Relaxed structures from a DFT study of MoO2Cl2 adsorbed on bare Co(0001)

They can include metastable forms and reference structures, such as a clean host or a free molecule. Learned potentials proposed many of the starting structures, and made any amorphous part.

A slab (Cl2Co64MoO2, net moment 114.9 μB), relaxed in r2SCAN+rVV10 with the first 32 atoms held:
69
Lattice="9.8533 0 0 -4.9267 8.5332 0 0 0 27" pbc="T T F"
Co 0 1.422 5
Co 2.463 1.422 5
Co 4.927 1.422 5
Co 7.39 1.422 5
Co -1.232 3.555 5
Co 1.232 3.555 5
Co 3.695 3.555 5
Co 6.158 3.555 5
Co -2.463 5.689 5
Co 0 5.689 5
Co 2.463 5.689 5
Co 4.927 5.689 5
Co -3.695 7.822 5
Co -1.232 7.822 5
Co 1.232 7.822 5
Co 3.695 7.822 5
Co 1.232 0.711 7.001
Co 3.695 0.711 7.001
Co 6.158 0.711 7.001
Co 8.622 0.711 7.001
Co 0 2.844 7.001
Co 2.463 2.844 7.001
Co 4.927 2.844 7.001
Co 7.39 2.844 7.001
Co -1.232 4.978 7.001
Co 1.232 4.978 7.001
Co 3.695 4.978 7.001
Co 6.158 4.978 7.001
Co -2.463 7.111 7.001
Co 0 7.111 7.001
Co 2.463 7.111 7.001
Co 4.927 7.111 7.001
Co 4.878 1.426 9.039
Co 1.183 3.583 9.015
Co -0.042 5.716 9.039
Co 3.652 7.838 9.037
Co -0.022 1.433 9.069
Co 2.425 1.423 9.058
Co 7.348 1.454 9.071
Co -1.28 3.572 9.061
Co 3.666 3.597 9.079
Co 6.154 3.594 9.051
Co -2.516 5.717 9.059
Co 2.446 5.697 9.088
Co 4.882 5.689 9.104
Co -1.274 7.843 9.07
Co 1.198 7.838 9.051
Co -3.739 7.854 9.075
Co 4.965 2.819 10.915
Co -0.06 2.872 10.943
Co 2.374 2.865 10.92
Co 6.137 0.697 10.983
Co 8.59 0.722 10.964
Co -1.247 5.015 10.955
Co 1.172 4.996 10.953
Co -2.502 7.115 10.973
Co -0.035 7.136 10.978
Co 2.443 7.13 10.975
Co 4.888 7.117 10.971
Co 1.175 0.719 11.1
Co 3.688 0.722 11.056
Co 7.4 2.839 11.088
Co 6.136 5.028 11.063
Co 3.606 4.986 11.202
O 2.476 1.651 12.464
Mo 3.9 2.795 13.021
Cl 6.379 3.758 13.04
O 3.333 4.443 13.156
Cl 4.631 1.438 14.724

A slab (Cl2Co64MoO2, net moment 115.2 μB), relaxed in r2SCAN+rVV10 with the first 32 atoms held:
69
Lattice="9.8533 0 0 -4.9267 8.5332 0 0 0 27" pbc="T T F"
Co 0 1.422 5
Co 2.463 1.422 5
Co 4.927 1.422 5
Co 7.39 1.422 5
Co -1.232 3.555 5
Co 1.232 3.555 5
Co 3.695 3.555 5
Co 6.158 3.555 5
Co -2.463 5.689 5
Co 0 5.689 5
Co 2.463 5.689 5
Co 4.927 5.689 5
Co -3.695 7.822 5
Co -1.232 7.822 5
Co 1.232 7.822 5
Co 3.695 7.822 5
Co 1.232 0.711 7.001
Co 3.695 0.711 7.001
Co 6.158 0.711 7.001
Co 8.622 0.711 7.001
Co 0 2.844 7.001
Co 2.463 2.844 7.001
Co 4.927 2.844 7.001
Co 7.39 2.844 7.001
Co -1.232 4.978 7.001
Co 1.232 4.978 7.001
Co 3.695 4.978 7.001
Co 6.158 4.978 7.001
Co -2.463 7.111 7.001
Co 0 7.111 7.001
Co 2.463 7.111 7.001
Co 4.927 7.111 7.001
Co 2.424 5.711 9.045
Co -1.262 7.839 9.037
Co 3.659 7.836 9.036
Co -0.019 1.441 9.066
Co 2.419 1.434 9.068
Co 4.911 1.445 9.085
Co 7.345 1.449 9.075
Co -1.25 3.572 9.057
Co 1.198 3.573 9.056
Co 3.663 3.567 9.051
Co 6.093 3.597 9.062
Co -2.503 5.696 9.078
Co -0.036 5.71 9.056
Co 4.901 5.705 9.059
Co -3.728 7.858 9.068
Co 1.193 7.861 9.086
Co 7.344 2.927 10.949
Co 3.675 0.727 10.963
Co 8.595 0.691 10.953
Co 4.863 2.84 11.049
Co -0.014 2.889 11.046
Co 2.456 2.865 10.956
Co -1.237 5.007 11.009
Co 1.205 4.985 10.974
Co 3.639 5 10.955
Co -2.487 7.125 10.963
Co -0.046 7.125 10.971
Co 2.444 7.117 10.976
Co 4.904 7.099 10.95
Co 1.231 0.7 11.094
Co 6.16 0.701 11.115
Co 6.117 5.045 11.076
O -0.101 1.453 12.432
Cl 5.914 3.651 13.015
Mo 8.26 2.444 13.131
Cl 6.927 0.465 13.517
O -1.053 3.681 14.131

A slab (Cl2Co64MoO2, net moment 115.3 μB), relaxed in r2SCAN+rVV10 with the first 32 atoms held:
69
Lattice="9.8533 0 0 -4.9267 8.5332 0 0 0 27" pbc="T T F"
Co 0 1.422 5
Co 2.463 1.422 5
Co 4.927 1.422 5
Co 7.39 1.422 5
Co -1.232 3.555 5
Co 1.232 3.555 5
Co 3.695 3.555 5
Co 6.158 3.555 5
Co -2.463 5.689 5
Co 0 5.689 5
Co 2.463 5.689 5
Co 4.927 5.689 5
Co -3.695 7.822 5
Co -1.232 7.822 5
Co 1.232 7.822 5
Co 3.695 7.822 5
Co 1.232 0.711 7.001
Co 3.695 0.711 7.001
Co 6.158 0.711 7.001
Co 8.622 0.711 7.001
Co 0 2.844 7.001
Co 2.463 2.844 7.001
Co 4.927 2.844 7.001
Co 7.39 2.844 7.001
Co -1.232 4.978 7.001
Co 1.232 4.978 7.001
Co 3.695 4.978 7.001
Co 6.158 4.978 7.001
Co -2.463 7.111 7.001
Co 0 7.111 7.001
Co 2.463 7.111 7.001
Co 4.927 7.111 7.001
Co -0.037 1.438 9.046
Co 2.424 1.453 9.04
Co 3.664 3.586 9.039
Co 6.129 3.585 9.037
Co -0.023 5.685 9.01
Co 4.888 5.709 9.049
Co 4.9 1.42 9.075
Co 7.33 1.445 9.096
Co -1.275 3.573 9.056
Co 1.191 3.585 9.065
Co -2.487 5.73 9.057
Co 2.423 5.714 9.102
Co -3.717 7.838 9.083
Co -1.273 7.835 9.081
Co 3.657 7.842 9.055
Co 1.219 7.876 9.086
Co 2.434 2.87 10.939
Co 4.91 2.862 10.936
Co 0.017 7.04 10.917
Co 8.578 0.73 10.971
Co 1.168 0.752 10.983
Co 3.611 0.78 10.989
Co -0.046 2.866 10.97
Co 7.35 2.88 10.984
Co -1.26 5.014 10.975
Co 3.732 4.964 11.026
Co 6.163 5.016 10.956
Co 2.47 7.14 11.05
Co 4.908 7.134 10.954
Co 1.192 4.965 11.072
Co -2.506 7.151 11.135
Co 6.112 0.724 11.215
O -2.059 8.474 12.682
Cl 2.585 5.651 12.884
Mo -0.381 7.816 13.009
O 5.729 0.565 13.191
Cl -0.478 6.179 14.58

A slab (Cl2Co64MoO2, net moment 103 μB), relaxed in rev-vdW-DF2 with the first 32 atoms held:
69
Lattice="9.8918 0 0 -4.9459 8.5665 0 0 0 27.1053" pbc="T T F"
Co 0 1.428 5.019
Co 2.473 1.428 5.019
Co 4.946 1.428 5.019
Co 7.419 1.428 5.019
Co -1.237 3.569 5.019
Co 1.237 3.569 5.019
Co 3.709 3.569 5.019
Co 6.182 3.569 5.019
Co -2.473 5.711 5.019
Co 0 5.711 5.019
Co 2.473 5.711 5.019
Co 4.946 5.711 5.019
Co -3.709 7.853 5.019
Co -1.237 7.853 5.019
Co 1.237 7.853 5.019
Co 3.709 7.853 5.019
Co 1.237 0.714 7.028
Co 3.709 0.714 7.028
Co 6.182 0.714 7.028
Co 8.656 0.714 7.028
Co 0 2.855 7.028
Co 2.473 2.855 7.028
Co 4.946 2.855 7.028
Co 7.419 2.855 7.028
Co -1.237 4.997 7.028
Co 1.237 4.997 7.028
Co 3.709 4.997 7.028
Co 6.182 4.997 7.028
Co -2.473 7.139 7.028
Co 0 7.139 7.028
Co 2.473 7.139 7.028
Co 4.946 7.139 7.028
Co 1.237 3.579 9.032
Co 6.207 3.584 9.037
Co 0.006 1.419 9.063
Co 2.478 1.412 9.059
Co 4.94 1.41 9.053
Co 7.419 1.438 9.064
Co -1.235 3.573 9.077
Co 3.713 3.583 9.078
Co -2.466 5.712 9.075
Co 0.001 5.714 9.053
Co 2.498 5.704 9.085
Co 4.939 5.689 9.097
Co -3.712 7.849 9.07
Co 1.246 7.848 9.063
Co 3.711 7.848 9.061
Co -1.232 7.857 9.073
Co 5.033 2.825 10.949
Co 1.208 0.689 11.043
Co 6.184 0.703 11.014
Co 8.652 0.706 10.996
Co -0.004 2.846 10.968
Co 2.4 2.833 10.967
Co -1.197 5.024 11.041
Co 1.229 5.006 10.975
Co 6.198 5.011 11.037
Co -2.475 7.149 10.99
Co 2.475 7.145 11.005
Co 4.939 7.137 11
Co 0.009 7.158 10.999
Co 3.713 0.701 11.08
Co 7.44 2.839 11.056
Co 3.69 4.991 11.179
O 2.676 1.709 12.6
Cl -2.366 4.353 12.888
Mo 4.089 2.859 12.987
O 3.623 4.563 13.128
Cl 5.416 1.925 14.584

A slab (Cl2Co64MoO2, net moment 105.2 μB), relaxed in vdW-DF2 with the first 32 atoms held:
69
Lattice="10.2031 0 0 -5.1016 8.8362 0 0 0 27.9585" pbc="T T F"
Co 0 1.472 5.178
Co 2.55 1.472 5.178
Co 5.102 1.472 5.178
Co 7.652 1.472 5.178
Co -1.276 3.681 5.178
Co 1.276 3.681 5.178
Co 3.826 3.681 5.178
Co 6.377 3.681 5.178
Co -2.55 5.891 5.178
Co 0 5.891 5.178
Co 2.55 5.891 5.178
Co 5.102 5.891 5.178
Co -3.826 8.1 5.178
Co -1.276 8.1 5.178
Co 1.276 8.1 5.178
Co 3.826 8.1 5.178
Co 1.276 0.736 7.249
Co 3.826 0.736 7.249
Co 6.377 0.736 7.249
Co 8.928 0.736 7.249
Co 0 2.945 7.249
Co 2.55 2.945 7.249
Co 5.102 2.945 7.249
Co 7.652 2.945 7.249
Co -1.276 5.155 7.249
Co 1.276 5.155 7.249
Co 3.826 5.155 7.249
Co 6.377 5.155 7.249
Co -2.55 7.363 7.249
Co 0 7.363 7.249
Co 2.55 7.363 7.249
Co 5.102 7.363 7.249
Co 0.002 1.463 9.336
Co 5.107 1.468 9.32
Co 0.005 5.882 9.336
Co -3.82 8.087 9.331
Co -1.267 8.089 9.337
Co 1.287 8.093 9.339
Co 3.832 8.09 9.343
Co 2.562 1.482 9.36
Co 7.658 1.479 9.352
Co -1.276 3.682 9.373
Co 1.296 3.669 9.35
Co 3.821 3.685 9.431
Co 6.381 3.672 9.368
Co -2.539 5.878 9.372
Co 2.581 5.882 9.361
Co 5.105 5.863 9.379
Co 1.263 0.701 11.319
Co 3.851 0.706 11.323
Co 6.379 0.741 11.338
Co 8.925 0.728 11.338
Co -0.008 2.913 11.311
Co 1.274 5.169 11.306
Co -2.546 7.397 11.325
Co 0.014 7.37 11.331
Co 2.54 7.393 11.338
Co 5.112 7.389 11.327
Co 5.102 2.88 11.382
Co 7.65 2.917 11.416
Co -1.222 5.179 11.4
Co 6.403 5.16 11.376
Co 2.461 2.882 11.458
Co 3.846 5.237 11.487
Cl -2.395 4.48 13.343
O 2.408 2.764 13.474
O 4.012 5.184 13.533
Mo 4.087 3.396 13.562
Cl 5.378 2.347 15.175

A slab (Cl2Co64MoO2, net moment 103.4 μB), relaxed in rev-vdW-DF2 with the first 32 atoms held:
69
Lattice="9.8918 0 0 -4.9459 8.5665 0 0 0 27.1053" pbc="T T F"
Co 0 1.428 5.019
Co 2.473 1.428 5.019
Co 4.946 1.428 5.019
Co 7.419 1.428 5.019
Co -1.237 3.569 5.019
Co 1.237 3.569 5.019
Co 3.709 3.569 5.019
Co 6.182 3.569 5.019
Co -2.473 5.711 5.019
Co 0 5.711 5.019
Co 2.473 5.711 5.019
Co 4.946 5.711 5.019
Co -3.709 7.853 5.019
Co -1.237 7.853 5.019
Co 1.237 7.853 5.019
Co 3.709 7.853 5.019
Co 1.237 0.714 7.028
Co 3.709 0.714 7.028
Co 6.182 0.714 7.028
Co 8.656 0.714 7.028
Co 0 2.855 7.028
Co 2.473 2.855 7.028
Co 4.946 2.855 7.028
Co 7.419 2.855 7.028
Co -1.237 4.997 7.028
Co 1.237 4.997 7.028
Co 3.709 4.997 7.028
Co 6.182 4.997 7.028
Co -2.473 7.139 7.028
Co 0 7.139 7.028
Co 2.473 7.139 7.028
Co 4.946 7.139 7.028
Co -3.698 7.857 9.036
Co 1.226 7.867 9.017
Co -0.011 1.426 9.089
Co 2.48 1.439 9.063
Co 4.95 1.436 9.06
Co 7.435 1.415 9.081
Co -1.226 3.564 9.065
Co 1.241 3.568 9.095
Co 3.71 3.574 9.085
Co 6.191 3.573 9.071
Co -2.473 5.705 9.071
Co 0.015 5.709 9.066
Co 2.481 5.698 9.071
Co 4.949 5.698 9.059
Co -1.234 7.852 9.053
Co 3.717 7.863 9.077
Co 1.259 0.687 10.975
Co 3.721 0.71 10.996
Co 6.168 0.711 10.995
Co -0.027 2.85 11.033
Co 4.958 2.837 10.997
Co 7.415 2.856 10.991
Co -1.249 5.01 10.992
Co -2.434 7.146 10.987
Co -0.006 7.141 10.996
Co 2.376 7.149 10.963
Co 5.021 7.132 10.97
Co 8.658 0.705 11.129
Co 2.514 2.833 11.061
Co 1.235 5.017 11.076
Co 3.733 5.011 11.069
Co 6.209 4.98 11.059
O 4.706 5.924 12.591
Cl 1.218 3.474 12.869
Mo 3.263 7.032 13.057
Cl 8.78 0.675 13.57
O 2.124 6.356 14.12

A slab (Cl2Co64MoO2, net moment 105.4 μB), relaxed in vdW-DF2 with the first 32 atoms held:
69
Lattice="10.2031 0 0 -5.1016 8.8362 0 0 0 27.9585" pbc="T T F"
Co 0 1.472 5.178
Co 2.55 1.472 5.178
Co 5.102 1.472 5.178
Co 7.652 1.472 5.178
Co -1.276 3.681 5.178
Co 1.276 3.681 5.178
Co 3.826 3.681 5.178
Co 6.377 3.681 5.178
Co -2.55 5.891 5.178
Co 0 5.891 5.178
Co 2.55 5.891 5.178
Co 5.102 5.891 5.178
Co -3.826 8.1 5.178
Co -1.276 8.1 5.178
Co 1.276 8.1 5.178
Co 3.826 8.1 5.178
Co 1.276 0.736 7.249
Co 3.826 0.736 7.249
Co 6.377 0.736 7.249
Co 8.928 0.736 7.249
Co 0 2.945 7.249
Co 2.55 2.945 7.249
Co 5.102 2.945 7.249
Co 7.652 2.945 7.249
Co -1.276 5.155 7.249
Co 1.276 5.155 7.249
Co 3.826 5.155 7.249
Co 6.377 5.155 7.249
Co -2.55 7.363 7.249
Co 0 7.363 7.249
Co 2.55 7.363 7.249
Co 5.102 7.363 7.249
Co 5.106 1.479 9.344
Co 6.388 3.678 9.342
Co -2.541 5.886 9.345
Co -3.821 8.095 9.332
Co -1.271 8.098 9.339
Co 1.271 8.11 9.304
Co -0.005 1.473 9.376
Co 2.561 1.484 9.35
Co 7.67 1.457 9.359
Co -1.256 3.674 9.354
Co 1.285 3.678 9.394
Co 3.826 3.691 9.385
Co 0.023 5.886 9.354
Co 2.566 5.879 9.383
Co 5.105 5.878 9.361
Co 3.838 8.099 9.378
Co 1.301 0.697 11.312
Co 3.839 0.731 11.337
Co 6.359 0.743 11.331
Co 5.12 2.932 11.338
Co 7.655 2.938 11.325
Co 6.433 5.113 11.347
Co -1.285 5.17 11.329
Co -2.513 7.363 11.332
Co -0.014 7.367 11.335
Co 8.934 0.737 11.43
Co -0.035 2.93 11.392
Co 2.609 2.911 11.418
Co 1.271 5.188 11.419
Co 3.872 5.178 11.441
Co 5.172 7.348 11.357
Co 2.441 7.402 11.353
O 4.695 6.18 13.116
Cl 1.261 3.557 13.313
Mo 3.259 7.291 13.555
Cl 8.954 0.643 14.219
O 2.059 6.575 14.557
